Relaxed crystal structures

RhVO4 (Cmm2), relaxed in r2SCAN:
{"group": "Cmm2", "cell": {"a": 6.194, "b": 6.506, "c": 3.043}, "sites": [["Rh", "2a", 0, 0, 0], ["V", "2b", 0, 0.5, 0.3853], ["O", "4d", 0.209, 0, 0.5024], ["O", "4e", 0, 0.3056, 0.0001]]}

RhVO4 (Pmmn), relaxed in r2SCAN:
{"group": "Pmmn", "origin": 1, "cell": {"a": 6.195, "b": 6.5, "c": 3.039}, "sites": [["Rh", "2a", 0, 0, -0.006], ["V", "2b", 0, 0.5, 0.3868], ["O", "4f", 0.2091, 0, 0.4935], ["O", "4e", 0, 0.3058, -0.0013]]}

CuVO3 (R3c), relaxed in r2SCAN:
{"group": "R3c", "cell": {"a": 5.009, "c": 13.666}, "sites": [["V", "6a", 0, 0, 0], ["Cu", "6a", 0, 0, 0.2808], ["O", "18b", 0.0449, 0.3325, 0.0559]]}

IrVO4 (Cmcm), relaxed in r2SCAN:
{"group": "Cmcm", "cell": {"a": 5.532, "b": 8.424, "c": 6.358}, "sites": [["Ir", "4a", 0, 0, 0], ["V", "4c", 0, 0.3523, 0.25], ["O", "8f", 0, 0.2325, 0.0422], ["O", "8g", 0.2296, 0.9746, 0.25]]}
